Relaxed surfaces of Ag2HgGeTe4 (I-4)

Miller indices refer to the conventional cell with roughly a = 6.4 Å, c = 12.3 Å. A slab's termination, or an adsorbate's site, needn't be the most stable one. Unless it was free, the lattice is the bulk crystal's, which may come from another functional.

A (101) slab (6 Ag, 3 Ge, 3 Hg and 12 Te atoms), relaxed in r2SCAN+rVV10 with the first 11 atoms held:
24
Lattice="6.3792 0 0 -3.1896 6.9981 0 0 0 30.6554" pbc="T T F"
Hg 0 1.318 11.459
Te -1.488 6.163 12.099
Ag 3.19 4.091 12.878
Te 4.828 1.989 13.713
Ag 0 6.863 14.298
Te 1.488 4.67 15.015
Ge 0 2.637 15.717
Te 1.552 0.632 16.363
Hg 3.19 5.409 17.137
Te 4.891 3.256 17.777
Ag 3.19 1.183 18.556
Te -0.962 4.875 7.702
Ag 3.29 6.298 8.327
Ag 3.545 3.417 8.956
Te 4.534 0.762 9.332
Ge 0.001 5.6 10.023
Te 1.545 3.592 10.71
Te 1.614 6.049 19.352
Ag -0.21 4.104 20.136
Te 1.35 1.84 20.519
Ge 3.142 6.763 21.38
Hg 3.551 2.412 22.108
Te -1.658 4.909 22.284
Te 4.884 0.372 23.373

A (110) slab (12 Ag, 6 Ge, 6 Hg and 24 Te atoms), relaxed in r2SCAN+rVV10 with the first 24 atoms held:
48
Lattice="9.0216 0 0 0 12.458 0 0 0 27.9323" pbc="T T F"
Te 4.466 1.49 11.605
Te 8.977 7.719 11.605
Ag 2.255 3.114 11.711
Hg 6.766 3.114 11.711
Hg 2.255 9.343 11.711
Ag 6.766 9.343 11.711
Te 0.045 1.49 11.817
Te 4.555 7.719 11.817
Te 2.361 4.739 13.921
Te 6.872 10.968 13.921
Ge 0 0 13.966
Ag 4.511 0 13.966
Te 6.66 4.739 14.011
Ag 0 6.229 13.966
Ge 4.511 6.229 13.966
Te 2.15 10.968 14.011
Te 8.977 1.49 16.116
Te 4.466 7.719 16.116
Hg 2.255 3.114 16.222
Ag 6.766 3.114 16.222
Ag 2.255 9.343 16.222
Hg 6.766 9.343 16.222
Te 4.555 1.49 16.327
Te 0.045 7.719 16.327
Te 4.751 1.221 7.341
Te 8.532 7.614 7.256
Ag 1.307 9.304 8.101
Hg 3.111 3.06 8.271
Te 6.402 10.455 9.142
Te 7.012 4.364 9.17
Ge 8.757 6.296 9.384
Ge 4.627 12.297 9.53
Te 2.19 11.252 9.607
Te 2.139 5.075 9.69
Ag 4.871 5.735 9.984
Ag 8.393 11.828 10.25
Ag 5.14 5.599 17.682
Ag 8.661 11.964 17.949
Te 2.372 11.304 18.242
Te 2.321 5.023 18.325
Ge 8.906 6.068 18.403
Ge 4.775 0.067 18.548
Te 7.13 4.226 18.79
Te 6.52 10.593 18.763
Hg 1.4 9.289 19.661
Ag 3.204 3.075 19.831
Te 8.782 7.45 20.591
Te 5.001 1.385 20.676

A (101) slab (12 Ag, 6 Ge, 6 Hg and 24 Te atoms), relaxed in r2SCAN+rVV10 with the first 26 atoms held:
48
Lattice="7.6907 0 0 -2.3994 11.6094 0 0 0 31.4342" pbc="T T F"
Hg 3.845 5.258 11.459
Hg -1.2 11.063 11.459
Te 1.181 4.603 12.099
Te 3.826 10.408 12.099
Ag 5.045 1.206 12.878
Ag 0 7.011 12.878
Te 2.453 0.587 13.713
Te 5.099 6.392 13.713
Ag 1.2 2.958 14.298
Ag 3.845 8.763 14.298
Te 6.278 2.513 15.015
Te 1.233 8.318 15.015
Ge 5.045 4.711 15.717
Ge 0 10.516 15.717
Te 2.578 4.131 16.363
Te 5.223 9.935 16.363
Hg 6.245 0.659 17.137
Hg 1.2 6.464 17.137
Te 3.58 0.004 17.777
Te 6.226 5.809 17.777
Ag 2.399 2.412 18.556
Ag 5.045 8.216 18.556
Te -0.192 1.793 19.391
Te 2.453 7.598 19.391
Ag 6.245 4.164 19.976
Ag 1.2 9.969 19.976
Te 2.413 10.464 7.815
Te 0.071 4.972 7.887
Ag 6.989 0.197 8.446
Ag 4.269 1.165 9.073
Ag -1.256 6.934 9.17
Te 3.739 6.977 9.251
Te 1.444 1.404 9.388
Ge 0.079 3.589 9.957
Ge 2.636 9.174 10.066
Te 0.129 8.703 10.721
Te 5.324 2.949 10.763
Te 3.599 3.783 20.647
Te -1.484 9.621 20.625
Ge 2.241 5.921 21.349
Ge 7.211 0.136 21.401
Te 4.69 0.019 21.98
Hg 5.87 7.385 22.138
Te -0.104 5.212 22.225
Hg 2.363 2.208 22.399
Ag 2.534 9.099 22.622
Te 3.466 6.785 23.489
Te 0.512 0.864 23.689

A (001) slab (6 Ag, 3 Ge, 3 Hg and 12 Te atoms), relaxed in r2SCAN+rVV10 with the first 14 atoms held:
24
Lattice="6.3792 0 0 0 6.3792 0 0 0 33.087" pbc="T T F"
Te 4.741 1.701 11.804
Te 1.638 4.678 11.804
Hg 3.19 0 13.429
Ag 0 3.19 13.429
Te 1.488 1.552 15.054
Te 4.891 4.828 15.054
Ge 0 0 16.543
Ag 3.19 3.19 16.543
Te 4.828 1.488 18.033
Te 1.552 4.891 18.033
Ag 3.19 0 19.658
Hg 0 3.19 19.658
Te 1.701 1.638 21.283
Te 4.678 4.741 21.283
Hg 0 3.19 8.532
Te 1.952 1.431 8.696
Te 4.427 4.948 8.696
Ag 0 0 10.266
Ge 3.19 3.19 10.324
Ge 3.19 3.19 22.8
Ag 0 0 22.941
Te 4.408 1.488 24.323
Te 1.971 4.891 24.323
Ag 0 3.19 24.369

A (123) slab (10 Ag, 5 Ge, 5 Hg and 20 Te atoms), relaxed in r2SCAN+rVV10 with the first 14 atoms held:
40
Lattice="7.6907 0 0 -2.6457 14.0168 0 0 0 25.7626" pbc="T T F"
Ge 2.399 6.259 10.92
Te 4.991 1.591 11.105
Hg 6.245 4.082 11.508
Te -1.479 13.423 11.903
Ag 2.399 1.905 12.096
Te 2.221 11.384 12.423
Ag 3.599 13.744 12.684
Te -1.427 9.254 12.954
Ge -0.246 11.566 13.272
Te 2.345 6.898 13.457
Hg 3.599 9.389 13.86
Te 6.212 4.714 14.254
Ag -0.246 7.212 14.448
Te 2.221 2.674 14.774
Te 4.05 2.134 6.873
Te -0.002 0.54 7.764
Te 1.429 12.355 8.32
Ag 1.845 2.456 8.434
Ag 4.291 4.209 8.48
Ge 5.237 0.648 8.646
Te 5.071 10.085 8.682
Hg -1.323 12.446 9.144
Te 1.359 7.953 9.277
Ag 2.629 10.379 9.832
Te 4.911 6.187 10.136
Ag -1.063 8.564 10.322
Te 1.219 3.929 10.599
Ag 3.609 5.108 15.178
Te 6.339 0.484 15.346
Hg 3.621 0.53 15.623
Ge -0.258 2.857 15.687
Te -0.187 12.067 15.876
Ag 4.826 12.219 16.262
Te 3.672 9.821 16.654
Ag 1.024 9.821 16.828
Te -0.583 7.751 17.168
Hg 1.082 5.627 17.886
Te 3.793 5.611 17.875
Te -0.377 3.281 18.168
Ge 4.736 8.052 18.42

A (123) slab (10 Ag, 5 Ge, 5 Hg and 20 Te atoms), relaxed in r2SCAN+rVV10 with the first 14 atoms held:
40
Lattice="7.6907 0 0 -2.6457 14.0168 0 0 0 25.7626" pbc="T T F"
Ge 2.399 6.259 10.92
Te 4.991 1.591 11.105
Hg 6.245 4.082 11.508
Te -1.479 13.423 11.903
Ag 2.399 1.905 12.096
Te 2.221 11.384 12.423
Ag 3.599 13.744 12.684
Te -1.427 9.254 12.954
Ge -0.246 11.566 13.272
Te 2.345 6.898 13.457
Hg 3.599 9.389 13.86
Te 6.212 4.714 14.254
Ag -0.246 7.212 14.448
Te 2.221 2.674 14.774
Te 4.074 2.135 6.87
Te 0.029 0.543 7.773
Te 1.465 12.365 8.305
Ag 1.874 2.462 8.435
Ag 4.286 4.215 8.481
Ge 5.268 0.657 8.645
Te 5.04 10.128 8.597
Hg -1.274 12.433 9.149
Te 1.325 7.951 9.293
Ag 2.617 10.357 9.839
Te 4.906 6.195 10.137
Ag -1.117 8.646 10.28
Te 1.22 3.93 10.597
Ag 3.61 5.111 15.178
Te 6.335 0.481 15.347
Hg 3.613 0.524 15.616
Ge -0.261 2.853 15.687
Te -0.185 12.059 15.878
Ag 4.826 12.219 16.263
Te 3.684 9.817 16.658
Ag 1.033 9.811 16.815
Te -0.568 7.74 17.177
Hg 1.098 5.617 17.891
Te 3.809 5.611 17.873
Te -0.366 3.273 18.169
Ge 4.747 8.053 18.436
